Relaxed point defects in CsLaZnTe3 (Cmcm)

Each is one defect in a periodic cell, named by the atoms that it adds and removes. Nearby atoms may have rearranged, and its site needn't be the most stable one. Unless it was free, the lattice is the bulk crystal's, which may come from another functional.

Te in place of one Cs atom (Cs7La8Te25Zn8, charge -3), loosely relaxed in r2SCAN+rVV10:
48
Lattice="-6.8214 8.303 0 -11.369 -8.303 0 2.2738 8.303 12.1382" pbc="T T T"
La -4.515 0.036 0.049
La -9.025 0.027 0.293
Te -9.121 -6.227 0.687
Te -6.705 2.257 0.725
Te -2.166 2.026 0.799
Te -11.383 2.176 0.823
Te -11.358 -3.761 2.999
Te -9.761 -1.461 3.029
Te -4.498 -0.998 3.024
Te -13.761 -0.826 3.036
Zn -2.209 0.577 3.033
Zn -11.474 0.7 3.03
Zn -15.926 0.819 3.035
Zn -7.42 0.864 3.02
Cs -4.223 4.245 3.037
Cs -13.897 4.288 3.016
Cs -9.043 4.307 3.025
Te -6.718 7.312 3.031
Te -11.377 2.177 5.234
Te -2.179 2.022 5.271
Te -6.7 2.239 5.327
Te -4.581 10.399 5.37
La -9.023 0.025 5.761
La -4.515 0.017 6.009
La -13.628 0.026 6.059
La -6.783 8.259 6.118
Te -11.341 -2.082 6.803
Te -13.614 6.175 6.805
Te -9.084 6.151 6.913
Te -4.499 6.157 6.947
Te -9.054 0.884 8.99
Zn -13.609 7.6 9.038
Zn 0.031 7.58 9.033
Cs -4.548 12.311 9.02
Cs -11.297 3.996 9.134
Cs -2.214 4.001 9.06
Te -11.336 9.244 9.081
Te -2.247 9.261 9.113
Cs -6.811 4.003 9.184
Zn -9.052 7.573 9.166
Zn -4.533 7.634 9.155
Te -6.794 9.215 9.201
Te -13.595 6.141 11.257
Te -6.814 14.464 11.287
Te -9.049 6.205 11.394
Te -4.509 6.191 11.377
La -15.872 8.252 12.081
La -11.344 8.307 12.135

Te in place of one Cs atom (Cs7La8Te25Zn8, charge +2, atomic moments summing to 0.6 μB), relaxed in r2SCAN+rVV10:
48
Lattice="-6.8214 8.303 0 -11.369 -8.303 0 2.2738 8.303 12.1382" pbc="T T T"
La -9.106 0.121 0.007
Te -11.458 2.195 0.795
Te -6.79 2.227 0.797
Te -9.223 -6.148 0.984
Te -2.072 2.189 0.968
Te -11.319 -5.422 3.03
Te -13.516 -1.058 3.031
Te -9.143 -0.856 3.031
Te -4.599 -0.914 3.033
Zn -15.785 0.374 3.026
Zn -2.291 0.446 3.036
Zn -11.39 0.77 3.031
Zn -6.905 0.797 3.029
Cs -9.168 4.288 3.021
Cs -4.47 4.293 3.032
Cs -13.718 4.408 3.014
Te -6.799 7.199 3.027
Te -16.035 2.16 5.061
Te -2.062 2.192 5.103
Te -11.463 2.201 5.262
Te -6.786 2.225 5.261
La -13.586 -0.033 6.07
La -4.602 0.046 6.076
La -9.112 0.127 6.05
La -6.799 8.156 6.114
Te -13.665 6.275 6.845
Te -11.343 -2.061 6.876
Te -9.152 6.236 6.857
Te -4.491 6.177 6.908
Cs -11.36 4.066 9.009
Te -9.089 0.994 9.137
Cs -6.83 4.088 9.095
Zn -13.639 7.673 9.09
Zn -9.093 7.675 9.095
Zn -4.543 7.658 9.117
Zn -0.003 7.662 9.094
Te -11.373 9.326 9.107
Te -6.805 9.297 9.056
Te -2.281 9.31 9.087
Cs -4.562 12.391 9.097
Cs -2.258 4.065 9.182
Te -13.583 6.171 11.288
Te -9.06 6.234 11.301
Te -0.053 6.227 11.334
Te -4.557 6.27 11.366
La -11.298 8.257 12.125
La -2.316 8.357 12.123
La -4.525 16.456 12.078

Te in place of one Cs atom (Cs7La8Te25Zn8, charge -2, atomic moments summing to 0.6 μB), loosely relaxed in r2SCAN+rVV10:
48
Lattice="-6.8214 8.303 0 -11.369 -8.303 0 2.2738 8.303 12.1382" pbc="T T T"
La -4.584 -0.127 0.139
La -6.753 8.168 0.143
La -13.455 -0.566 0.188
La -9.283 -0.545 0.201
Te -15.742 1.796 0.773
Te -11.378 1.823 0.817
Te -6.961 1.872 0.808
Te -2.253 1.927 0.836
Te -11.354 -2.719 1.546
Cs -13.836 4.217 2.868
Cs -9.107 4.239 2.875
Cs -4.387 4.23 2.875
Zn -11.376 0.591 3.14
Zn -2.236 0.626 3.117
Te -4.574 -0.988 3.188
Zn -6.809 0.73 3.171
Zn -15.948 0.776 3.178
Te -6.785 7.298 3.192
Te -13.79 -0.872 3.322
Te -8.958 -0.883 3.336
Te -11.384 2.271 5.247
Te -2.249 2.2 5.258
Te -6.75 2.32 5.307
Te -15.989 2.31 5.356
La -4.538 0.148 6.154
La -13.675 0.204 6.199
La -9.089 0.222 6.209
La -6.797 8.446 6.153
Te -9.091 6.275 6.641
Te -11.373 -1.924 6.944
Te -13.679 6.326 6.88
Te -4.514 6.286 6.902
Cs -11.483 3.938 8.769
Cs -6.682 3.93 8.813
Zn -9.078 7.781 8.816
Cs -2.224 3.995 8.994
Cs -4.607 12.335 8.993
Zn -13.604 7.594 9.187
Zn -4.56 7.576 9.196
Zn 0.009 7.667 9.219
Te -9.059 0.989 9.3
Te -11.348 9.213 9.289
Te -6.805 9.204 9.295
Te -2.319 9.275 9.299
Te -9.092 5.955 10.647
Te -13.658 5.97 11.284
Te -4.513 5.988 11.317
Te -6.819 14.396 11.356

Te in place of one La atom (Cs8La7Te25Zn8, charge +1), relaxed in r2SCAN+rVV10:
48
Lattice="-6.8214 8.303 0 -11.369 -8.303 0 2.2738 8.303 12.1382" pbc="T T T"
La -13.638 0.002 0.003
La -9.106 -0.004 0.007
La -4.562 -0.012 0.005
Te -6.834 8.295 0.024
Te -9.257 -6.27 0.74
Te -2.124 2.024 0.744
Te -11.394 2.133 0.824
Te -6.813 2.126 0.825
Te -6.828 7.366 2.877
Te -13.652 -0.929 3.037
Te -4.567 -0.946 3.038
Zn -15.905 0.703 3.042
Zn -2.305 0.677 3.042
Cs -13.664 4.286 3.037
Cs -4.544 4.282 3.047
Cs -11.37 -3.99 3.07
Te -9.103 -0.924 3.079
Zn -11.367 0.711 3.061
Zn -6.832 0.706 3.061
Cs -9.104 4.277 3.065
Te -2.275 2.12 5.246
Te -15.925 2.123 5.257
Te -11.366 2.126 5.304
Te -6.836 2.128 5.298
La -6.831 8.3 6.023
La -9.1 0.006 6.126
La -4.557 0 6.077
La -2.281 8.301 6.077
Te -4.573 6.179 6.848
Te -13.663 6.18 6.892
Te -9.093 6.181 6.852
Te 0.001 6.181 6.894
Cs -11.393 4.026 9.092
Cs -6.827 4.028 9.081
Cs -2.273 4.015 9.106
Zn -13.625 7.607 9.103
Zn -9.103 7.594 9.096
Zn -4.56 7.59 9.092
Zn -0.028 7.6 9.111
Te -11.372 9.248 9.115
Te -6.83 9.223 9.072
Te -2.282 9.235 9.114
Cs -4.559 12.295 9.082
Te -9.103 0.922 9.297
Te -9.117 6.167 11.328
Te -4.543 6.163 11.327
Te -13.806 6.281 11.41
Te -6.677 14.566 11.408

Te in place of one La atom (Cs8La7Te25Zn8, charge -1), relaxed in r2SCAN+rVV10:
48
Lattice="-6.8214 8.303 0 -11.369 -8.303 0 2.2738 8.303 12.1382" pbc="T T T"
La -13.758 0.001 0.01
La -9.102 -0.018 0.02
La -4.449 -0.035 0.022
Te -6.83 8.258 0.012
Te -11.422 2.1 0.78
Te -6.773 2.077 0.776
Te -16.139 1.948 0.913
Te -2.077 1.932 0.922
Te -9.11 -0.999 2.98
Zn -6.777 0.632 2.997
Zn -11.423 0.651 3.001
Cs -13.693 4.236 2.986
Cs -9.092 4.238 2.955
Cs -4.513 4.227 2.973
Cs -11.395 -4.023 3.14
Te -13.687 -0.977 3.05
Te -4.525 -1.015 3.064
Zn -16.073 0.567 3.174
Zn -2.134 0.552 3.188
Te -6.821 7.17 3.38
Te -11.388 2.123 5.18
Te -6.809 2.105 5.178
Te -2.303 2.15 5.331
Te -15.9 2.154 5.322
La -9.106 -0.019 5.981
La -4.552 0.013 6.083
La -2.282 8.321 6.081
La -6.83 8.371 6.195
Te -13.63 6.178 6.804
Te -0.036 6.18 6.815
Te -9.115 6.227 6.973
Te -4.548 6.222 6.964
Te -9.111 1.127 8.815
Zn -13.8 7.736 8.97
Zn 0.135 7.732 8.986
Cs -4.541 12.33 8.964
Cs -11.415 4.074 9.128
Cs -2.252 4.064 9.114
Te -11.411 9.304 9.117
Te -2.244 9.283 9.125
Cs -6.839 4.063 9.158
Zn -9.147 7.671 9.169
Zn -4.507 7.657 9.162
Te -6.822 9.31 9.212
Te -13.841 6.321 11.22
Te 0.19 6.306 11.224
Te -9.158 6.196 11.374
Te -4.511 6.179 11.365

Te in place of one La atom (Cs8La7Te25Zn8, charge -3), loosely relaxed in r2SCAN+rVV10:
48
Lattice="-6.8214 8.303 0 -11.369 -8.303 0 2.2738 8.303 12.1382" pbc="T T T"
Te -1.413 -0.054 0.027
La -13.858 -0.011 0.017
La -9.039 -0.008 0.014
La -4.371 -0.043 0.01
Te -11.365 2.067 0.775
Te -6.759 2.091 0.808
Te -9.071 -6.089 0.873
Te -2.399 2.496 1.103
Cs -9.016 4.34 2.823
Te -13.64 -0.955 3.038
Te -9.041 -0.99 3.004
Zn -11.361 0.659 2.992
Zn -6.749 0.667 3.02
Zn -15.981 0.766 3.018
Cs -13.554 4.28 3.012
Cs -11.302 -4.011 3.129
Te -4.471 -0.922 3.097
Zn -2.191 0.813 3.115
Cs -4.693 4.44 3.205
Te -6.801 7.472 3.201
Te -11.292 2.106 5.205
Te -6.824 2.109 5.24
Te -15.813 2.181 5.324
Te -2.317 2.225 5.431
La -13.593 -0.001 6.048
La -9.043 -0.072 6.06
La -11.344 8.319 6.111
La -6.802 8.44 6.115
Te -11.363 -2.197 6.687
Te -13.546 6.129 6.823
Te -4.587 6.251 6.884
Te -9.042 6.242 6.953
Cs -2.391 3.975 8.888
Te -9.05 0.841 8.998
Zn 0.125 7.467 9.034
Cs -4.397 12.277 8.972
Zn -4.49 7.643 9.131
Te -11.404 9.241 9.129
Te -2.172 9.178 9.082
Cs -11.274 3.96 9.2
Zn -13.713 7.507 9.152
Zn -9.085 7.671 9.176
Te -6.779 9.325 9.175
Cs -6.875 3.971 9.254
Te -6.932 14.027 11.005
Te -13.622 6.073 11.307
Te -4.509 6.153 11.302
Te -9.095 6.243 11.385

Te in place of one La atom (Cs8La7Te25Zn8, charge -5), relaxed in r2SCAN+rVV10:
48
Lattice="-6.8214 8.303 0 -11.369 -8.303 0 2.2738 8.303 12.1382" pbc="T T T"
La -13.766 -0.064 0.089
La -9.02 0.014 0.109
Te -8.259 6.662 0.365
Te -8.988 -6.118 0.815
Te -11.342 2.112 0.781
Te -6.742 2.086 0.901
Te -2.424 2.38 0.926
Cs -11.304 -4.051 2.915
Zn -2.204 0.783 2.948
Zn -11.359 0.71 3.029
Zn -15.847 0.82 3.023
Cs -13.622 4.319 3.016
Te -13.613 -0.888 3.149
Te -9.068 -0.902 3.144
Te -4.539 -0.916 3.076
Zn -6.801 0.694 3.127
Cs -9.013 4.287 3.145
Cs -4.642 4.418 3.129
Te -6.756 7.542 3.101
Te -11.334 2.207 5.193
Te -2.322 2.128 5.277
Te -15.778 2.153 5.321
Te -6.836 2.093 5.383
La -11.387 8.263 6.105
La -6.751 8.436 6.072
Te -11.346 -2.437 6.297
La -13.391 0.001 6.349
La -9.254 -0.02 6.337
Te -13.593 6.138 6.879
Te -9.004 6.219 6.942
Te -4.565 6.298 6.978
Zn -11.308 -0.002 8.518
Cs -2.468 3.784 8.618
Cs -11.213 3.83 9.083
Cs -4.621 12.616 9.086
Zn -13.575 7.474 9.235
Zn -9.043 7.641 9.184
Zn -4.549 7.722 9.234
Te -11.317 9.178 9.153
Te -6.847 9.313 9.188
Te -8.78 0.868 9.349
Cs -6.749 4.002 9.261
Te -2.658 9.592 9.255
Te -0.572 6.267 10.161
Te -13.366 5.932 11.32
Te -9.016 6.195 11.387
Te -4.485 6.208 11.405
La -1.958 8.303 12.131

Te in place of one La atom (Cs8La7Te25Zn8, charge -2, atomic moments summing to 0.6 μB), loosely relaxed in r2SCAN+rVV10:
48
Lattice="-6.8214 8.303 0 -11.369 -8.303 0 2.2738 8.303 12.1382" pbc="T T T"
La -13.831 -0.009 0.011
La -9.023 0.007 0.01
La -4.31 -0.017 0.003
Te -9.072 -6.093 0.83
Te -11.346 2.073 0.78
Te -6.714 2.091 0.812
Te -2.361 2.504 1.056
Cs -9.035 4.272 2.924
Te -9.035 -0.953 3.034
Te -13.649 -0.948 3.033
Zn -11.362 0.671 3.002
Zn -6.754 0.676 3.028
Zn -15.996 0.773 2.976
Cs -13.574 4.281 2.996
Cs -11.272 -3.977 3.117
Te -4.454 -0.923 3.072
Zn -2.263 0.85 3.136
Te -6.884 7.496 3.071
Cs -4.697 4.452 3.189
Te -11.327 2.092 5.242
Te -15.853 2.141 5.298
Te -6.827 2.098 5.273
Te -2.316 2.223 5.41
La -13.625 -0.018 6.038
La -9.078 -0.051 6.1
La -11.353 8.305 6.106
La -6.826 8.384 6.06
Te -0.007 6.091 6.717
Te -13.584 6.158 6.844
Te -9.056 6.213 6.921
Te -4.589 6.222 6.882
Cs -2.375 3.955 8.932
Zn 0.045 7.421 9.016
Cs -4.399 12.254 8.992
Te -9.124 0.82 9.102
Zn -4.499 7.636 9.124
Te -11.406 9.224 9.116
Te -2.161 9.176 9.078
Te -6.786 9.284 9.133
Cs -11.293 4.006 9.166
Zn -13.711 7.499 9.183
Zn -9.084 7.636 9.155
Cs -6.855 3.975 9.281
Te -6.867 14.071 11.104
Te -13.618 6.077 11.339
Te -4.46 6.194 11.323
Te -9.067 6.243 11.382
Te 1.072 8.342 12.095

Te in place of one Zn atom (Cs8La8Te25Zn7, charge +2), relaxed in r2SCAN+rVV10:
48
Lattice="-6.8214 8.303 0 -11.369 -8.303 0 2.2738 8.303 12.1382" pbc="T T T"
Te -9.121 -6.134 0.775
Te -6.798 2.13 0.76
Te -11.324 2.171 0.771
Te -2.276 2.156 0.814
Cs -11.395 -3.936 3.027
Te -8.736 -1.016 3.004
Te -4.493 -0.959 3.042
Te -11.357 0.488 3.031
Zn -2.268 0.718 3.032
Zn -16.133 0.847 3.036
Zn -6.6 0.799 3.022
Cs -13.613 4.219 3.039
Cs -4.612 4.232 3.022
Cs -9.007 4.324 3.026
Te -6.85 7.384 3.027
Te -14.005 -0.977 3.062
Te -2.281 2.158 5.249
Te -6.808 2.121 5.286
Te -15.944 2.173 5.295
Te -11.331 2.168 5.298
La -8.953 -0.11 6.125
La -11.324 8.308 6.078
La -6.873 8.32 6.066
La -2.405 8.265 6.142
Te -11.379 -2.074 6.759
Te -13.557 6.118 6.909
Te -9.104 6.163 6.939
Te -4.614 6.172 6.864
Cs -2.249 4.03 8.904
Zn 0.001 7.592 9.048
Cs -4.563 12.316 9.048
Te -9.096 0.942 9.065
Cs -6.838 4.015 9.15
Zn -13.634 7.598 9.107
Zn -4.541 7.599 9.092
Te -11.363 9.27 9.124
Te -6.828 9.254 9.115
Te -2.261 9.265 9.093
Zn -9.103 7.605 9.151
Cs -11.336 4.029 9.301
Te -4.467 6.117 11.291
Te -13.713 6.165 11.332
Te -6.813 14.459 11.263
Te -9.088 6.226 11.435
La -11.494 8.248 12.08
La -6.672 8.211 12.053
La -2.221 8.293 12.136
La 2.229 8.324 12.125

Te in place of one Zn atom (Cs8La8Te25Zn7, charge +1, atomic moments summing to 0.6 μB), relaxed in r2SCAN+rVV10:
48
Lattice="-6.8214 8.303 0 -11.369 -8.303 0 2.2738 8.303 12.1382" pbc="T T T"
La -9.006 -0.087 0.01
La -4.506 -0.019 0.009
Te -11.291 2.284 0.479
Te -9.09 -6.158 0.808
Te -6.795 2.094 0.793
Te -2.265 2.147 0.81
Cs -11.367 -3.942 3.034
Te -8.786 -1.091 3.022
Te -4.459 -0.975 3.04
Zn -6.704 0.661 3.025
Zn -2.259 0.713 3.035
Zn -16.067 0.762 3.045
Te -11.677 0.937 2.99
Cs -4.617 4.194 3.027
Cs -13.556 4.25 3.026
Cs -9.017 4.279 3.025
Te -6.843 7.37 3.031
Te -13.926 -1.039 3.058
Te -6.806 2.079 5.265
Te -2.272 2.149 5.259
Te -15.916 2.152 5.277
Te -11.314 2.243 5.528
La -9.014 -0.109 6.038
La -11.334 8.289 6.063
La -6.849 8.329 6.078
La -2.353 8.277 6.147
Te -0.02 6.198 6.817
Te -13.579 6.131 6.906
Te -9.085 6.168 6.909
Te -4.585 6.181 6.857
Cs -2.257 4.031 8.962
Te -9.089 0.927 9.058
Cs -6.831 4.009 9.132
Zn -13.642 7.597 9.099
Zn -9.083 7.595 9.131
Zn -4.551 7.598 9.101
Zn 0.014 7.595 9.075
Te -6.819 9.235 9.128
Te -11.361 9.257 9.096
Te -2.265 9.256 9.115
Cs -4.555 12.309 9.081
Cs -11.342 4.026 9.241
Te -4.483 6.136 11.297
Te -13.673 6.177 11.339
Te -6.797 14.465 11.295
Te -9.108 6.201 11.394
La -9.116 0.024 12.119
La -11.442 8.277 12.066

Cs in place of one Te atom (Cs9La8Te23Zn8, charge +1), loosely relaxed in r2SCAN+rVV10:
48
Lattice="-6.8214 8.303 0 -11.369 -8.303 0 2.2738 8.303 12.1382" pbc="T T T"
La -4.559 -0.041 -0.001
La -13.6 -0.084 0.075
La -9.109 0.009 0.087
Te -15.848 2.032 0.775
Te -2.315 2.065 0.777
Te -11.389 2.122 0.868
Te -6.825 2.088 0.878
Cs -11.344 -4.033 2.47
Cs -9.063 4.347 2.948
Zn -15.904 0.674 3.021
Zn -2.274 0.676 3.015
Cs -4.508 4.31 3.001
Cs -13.678 4.358 2.958
Te -6.796 7.365 3.039
Te -4.56 -0.955 3.063
Zn -6.81 0.697 3.118
Zn -11.364 0.763 3.128
Te -13.556 -0.936 3.226
Te -9.165 -0.904 3.229
Te -15.966 2.201 5.2
Te -2.276 2.059 5.266
Te -6.746 2.214 5.287
Te -11.354 2.353 5.252
La -11.413 8.237 6.115
La -6.784 8.232 6.094
La -9.075 0.342 6.215
La -13.63 0.354 6.193
Cs -0.116 4.936 6.233
Te -13.899 6.23 6.927
Te -9.082 6.163 6.863
Te -4.291 6.258 6.915
Zn 0.007 7.767 8.553
Cs -6.687 4.096 9.02
Cs -11.395 4.056 9.091
Zn -9.087 7.625 9.076
Te -6.826 9.257 9.116
Te -8.926 1.151 9.211
Zn -13.694 7.635 9.17
Zn -4.497 7.674 9.156
Te -11.373 9.18 9.151
Te -2.393 9.406 9.212
Cs -4.506 12.311 9.423
Cs -2.426 3.916 9.471
Te -0.032 6.344 10.999
Te -9.043 6.162 11.274
Te -13.626 6.162 11.393
Te -4.597 6.2 11.376
La -4.568 16.569 12.102

Cs in place of one Te atom (Cs9La8Te23Zn8, charge +3), relaxed in r2SCAN+rVV10:
48
Lattice="-6.8214 8.303 0 -11.369 -8.303 0 2.2738 8.303 12.1382" pbc="T T T"
La -13.562 -0.061 0.047
La -9.128 0.011 0.049
La -4.627 -0.093 0.086
La -6.716 8.211 0.076
Te -2.28 1.979 0.664
Te -15.848 2.065 0.727
Te -6.822 2.087 0.826
Te -11.377 2.136 0.876
Cs -11.421 -3.999 2.368
Cs -4.452 4.3 2.844
Cs -13.66 4.351 2.934
Zn -2.246 0.648 2.955
Zn -15.966 0.718 2.977
Cs -9.061 4.32 2.993
Te -4.54 -0.985 3.081
Zn -6.763 0.683 3.054
Zn -11.352 0.758 3.114
Te -6.776 7.327 3.078
Te -13.606 -0.88 3.208
Te -9.137 -0.912 3.183
Te -16.19 2.378 5.083
Te -2.275 2.087 5.177
Te -6.614 2.267 5.203
Te -11.346 2.231 5.333
La -8.855 0.413 6.016
La -13.937 0.572 5.986
La -11.346 8.24 6.11
La -6.853 8.272 6.095
Cs -0.355 5.163 6.282
Te -4.31 6.312 6.846
Te -13.878 6.231 6.872
Te -9.066 6.157 6.852
Cs -6.735 4.047 9.008
Te -9.042 0.992 9.15
Cs -11.366 4.062 9.06
Zn -9.082 7.621 9.069
Zn -4.562 7.585 9.135
Te -11.399 9.176 9.128
Te -2.235 9.244 9.125
Te -6.799 9.279 9.104
Zn -13.639 7.535 9.154
Cs -2.46 3.845 9.544
Cs -4.402 12.218 9.451
Zn 0.056 8.16 9.71
Te -9.037 6.162 11.254
Te -6.812 14.444 11.272
Te -13.557 6.118 11.385
Te -4.627 6.16 11.352

Cs in place of one Te atom (Cs9La8Te23Zn8, charge -1), loosely relaxed in r2SCAN+rVV10:
48
Lattice="-6.8214 8.303 0 -11.369 -8.303 0 2.2738 8.303 12.1382" pbc="T T T"
La -13.628 -0.132 0.123
La -9.082 -0.043 0.127
Te -15.846 2.065 0.721
Te -6.846 2.121 0.776
Te -2.308 2.119 0.768
Te -11.372 1.788 1.249
Cs -11.304 -3.94 2.418
Te -4.485 -0.937 2.991
Zn -16.011 0.666 2.963
Zn -6.732 0.67 3.007
Zn -2.264 0.677 2.994
Cs -13.52 4.236 3.01
Cs -4.639 4.208 2.972
Cs -9.095 4.286 3.022
Te -6.879 7.356 2.982
Te -13.94 -1.099 3.129
Te -8.787 -1.09 3.109
Zn -11.333 0.177 3.682
Te -15.998 2.252 5.122
Te -6.775 2.154 5.214
Te -2.299 2.042 5.256
Te -11.33 2.762 5.698
La -13.411 0.449 5.968
La -9.306 0.352 6.03
Cs -0.28 5.033 6.113
La -11.46 8.219 6.088
La -6.721 8.263 6.06
Te -9.056 6.214 6.835
Te -13.937 6.3 6.901
Te -4.219 6.314 6.872
Zn -11.376 -0.537 8.485
Cs -6.65 4.095 8.899
Zn -9.062 7.652 9.048
Te -8.946 1.164 9.121
Zn -13.742 7.658 9.148
Zn -4.447 7.663 9.12
Te -11.371 9.16 9.147
Te -6.792 9.241 9.115
Te -2.39 9.415 9.108
Cs -11.409 4.089 9.179
Cs -4.529 12.335 9.255
Cs -2.358 3.736 9.85
Te -0.015 6.368 10.961
Te -9.02 6.165 11.237
Te -13.696 6.172 11.371
Te -4.556 6.205 11.351
La -9.118 0.031 12.022
La -2.273 8.325 12.04

Cs in place of one Te atom (Cs9La8Te23Zn8, charge -3), relaxed in r2SCAN+rVV10:
48
Lattice="-6.8214 8.303 0 -11.369 -8.303 0 2.2738 8.303 12.1382" pbc="T T T"
La -0.15 0.139 0.138
La -8.909 0.09 0.157
La -4.561 0.334 0.276
Te -2.211 2.413 0.761
Te -9.062 -6.111 0.887
Te -11.387 2.08 0.867
Te -6.915 2.423 0.853
Cs -11.3 5.518 1.699
Zn -5.984 0.587 2.939
Zn -3.094 0.609 2.925
Te -13.668 -0.923 3.017
Te -6.581 7.28 3.018
Cs -11.451 -4.077 3.133
Te -9.339 -1.019 3.07
Zn -11.434 0.619 3.093
Zn -15.896 0.659 3.075
Cs -4.476 4.227 3.124
Cs -14.042 4.257 3.524
Cs -8.67 4.248 3.606
Te -2.266 2.091 5.272
Te -11.384 2.151 5.28
Te -6.708 2.05 5.373
Te -4.641 10.326 5.392
La -4.516 -0.14 5.575
La -8.996 0.012 6.017
La -6.968 8.228 6.002
La -2.276 8.299 6.09
Te -4.563 6.183 6.844
Te 0.017 6.204 6.844
Te -13.632 6.12 6.909
Te -9.16 6.081 6.935
Cs -2.283 3.976 8.948
Te -11.356 9.159 8.92
Zn -4.556 7.692 9.017
Zn -0.008 7.745 9.005
Te -9.067 0.975 9.099
Cs -6.778 4.005 9.147
Zn -13.631 7.611 9.104
Zn -9.099 7.586 9.133
Te -6.847 9.228 9.103
Te -2.3 9.301 9.126
Cs -4.59 12.363 9.247
Cs -11.371 4.052 9.285
Te -4.494 6.281 11.234
Te -0.04 6.34 11.2
Te -9.023 6.247 11.403
Te -13.715 6.285 11.382
La -11.38 8.347 12.037

Cs in place of one Te atom (Cs9La8Te23Zn8, charge +2, atomic moments summing to 0.4 μB), relaxed in r2SCAN+rVV10:
48
Lattice="-6.8214 8.303 0 -11.369 -8.303 0 2.2738 8.303 12.1382" pbc="T T T"
La -4.565 -0.044 0.035
La -6.818 8.26 0.005
La -13.592 -0.078 0.061
La -9.111 0.014 0.067
Te -15.861 2.048 0.753
Te -2.304 2.056 0.767
Te -11.381 2.127 0.86
Te -6.817 2.092 0.853
Cs -11.355 -4.006 2.437
Cs -13.674 4.354 2.931
Zn -15.929 0.679 2.996
Zn -2.264 0.682 3.016
Cs -9.06 4.323 2.969
Cs -4.486 4.309 2.964
Te -6.797 7.349 3.047
Te -4.544 -0.967 3.065
Zn -6.785 0.691 3.087
Zn -11.359 0.762 3.111
Te -13.572 -0.92 3.209
Te -9.148 -0.899 3.205
Te -16.059 2.26 5.148
Te -2.266 2.071 5.262
Te -6.697 2.223 5.26
Te -11.353 2.325 5.265
La -13.748 0.439 6.093
La -8.998 0.374 6.126
La -11.387 8.224 6.112
La -6.812 8.229 6.095
Cs -0.184 5.012 6.295
Te -9.076 6.148 6.865
Te -13.913 6.228 6.905
Te -4.287 6.274 6.897
Cs -6.706 4.072 9.029
Zn 0.049 7.924 8.971
Cs -11.394 4.09 9.093
Zn -9.087 7.611 9.081
Zn -4.517 7.645 9.149
Te -11.395 9.164 9.138
Te -6.816 9.262 9.108
Te -9.007 1.107 9.181
Zn -13.693 7.594 9.16
Te -2.296 9.351 9.172
Cs -2.459 3.847 9.517
Cs -4.45 12.247 9.461
Te -0.019 6.266 11.034
Te -9.032 6.16 11.28
Te -13.625 6.154 11.392
Te -4.591 6.203 11.371

Cs in place of one Te atom (Cs9La8Te23Zn8, charge -2, atomic moments summing to 0.3 μB), relaxed in r2SCAN+rVV10:
48
Lattice="-6.8214 8.303 0 -11.369 -8.303 0 2.2738 8.303 12.1382" pbc="T T T"
La -11.429 -8.152 0.063
La -9.022 0.108 0.084
La -4.551 0.359 0.228
Te -6.923 2.352 0.838
Te -2.188 2.374 0.753
Te -9.055 -6.11 0.883
Te -11.415 2.123 0.857
Cs -11.274 5.562 1.805
Zn -2.934 0.532 2.937
Te -9.257 -0.958 3.034
Te -13.673 -0.923 3.016
Zn -6.118 0.458 2.97
Te -6.72 7.34 2.991
Cs -11.442 -4.029 3.138
Zn -15.937 0.644 3.069
Zn -11.415 0.636 3.078
Cs -4.497 4.268 3.117
Cs -14.049 4.244 3.513
Cs -8.646 4.189 3.625
Te -11.377 2.145 5.278
Te -2.284 2.082 5.274
Te -6.679 1.998 5.395
Te -4.654 10.334 5.378
La -4.493 -0.189 5.628
La -9.021 0.002 6.022
La -6.945 8.238 6.014
La -2.288 8.31 6.08
Te -13.646 6.115 6.902
Te -9.117 6.065 6.94
Te -4.562 6.19 6.867
Te 0.004 6.216 6.863
Te -11.355 9.148 8.92
Cs -2.297 3.988 8.984
Zn -4.553 7.703 9.041
Zn -0.009 7.75 9.025
Te -9.062 0.992 9.073
Zn -13.637 7.606 9.089
Zn -9.096 7.586 9.123
Te -6.852 9.247 9.087
Te -2.296 9.324 9.119
Cs -6.758 4.008 9.172
Cs -4.603 12.366 9.229
Cs -11.365 4.053 9.25
Te -0.033 6.362 11.241
Te -4.487 6.332 11.288
Te -9.041 6.242 11.396
Te -13.698 6.269 11.37
La -11.379 8.349 12.041

Cs in place of one La atom (Cs9La7Te24Zn8, charge -2), relaxed in r2SCAN+rVV10:
48
Lattice="-6.8214 8.303 0 -11.369 -8.303 0 2.2738 8.303 12.1382" pbc="T T T"
La -13.71 -0.002 0.003
Cs -0.002 -0.003 -0.001
Te -11.353 2.108 0.809
Te -6.84 2.106 0.803
Te -15.67 2.303 0.969
Te -2.528 2.312 0.952
Cs -11.39 -4.065 3.013
Te -13.655 -0.969 3.049
Te -9.097 -1.031 2.968
Te -4.52 -0.938 3.042
Zn -11.381 0.648 2.997
Zn -6.818 0.656 3
Cs -9.069 4.322 2.968
Zn -15.935 0.768 3.075
Zn -2.262 0.794 3.062
Cs -13.531 4.314 3.172
Cs -4.667 4.385 3.152
Te -6.847 7.436 3.243
Te -11.314 2.056 5.235
Te -6.864 2.068 5.233
Te -15.862 2.191 5.346
Te -2.345 2.203 5.344
La -9.087 -0.135 5.994
La -4.548 0.002 6.066
La -2.276 8.306 6.068
La -6.832 8.446 6.144
Te -13.578 6.109 6.789
Te -0.054 6.125 6.787
Te -9.057 6.24 6.906
Te -4.604 6.251 6.902
Te -9.073 0.868 8.892
Cs -11.249 3.929 8.982
Cs -2.395 3.995 8.959
Zn -13.653 7.518 9.07
Zn 0.005 7.547 9.059
Zn -9.1 7.658 9.134
Zn -4.541 7.668 9.134
Te -11.397 9.253 9.089
Te -2.269 9.285 9.087
Cs -4.527 12.377 9.123
Cs -6.85 3.992 9.177
Te -6.824 9.349 9.169
Te -13.385 5.998 11.179
Te -0.26 6.015 11.166
Te -9.072 6.205 11.329
Te -4.563 6.207 11.322
La -6.822 8.309 12.136
La -2.208 8.316 12.132
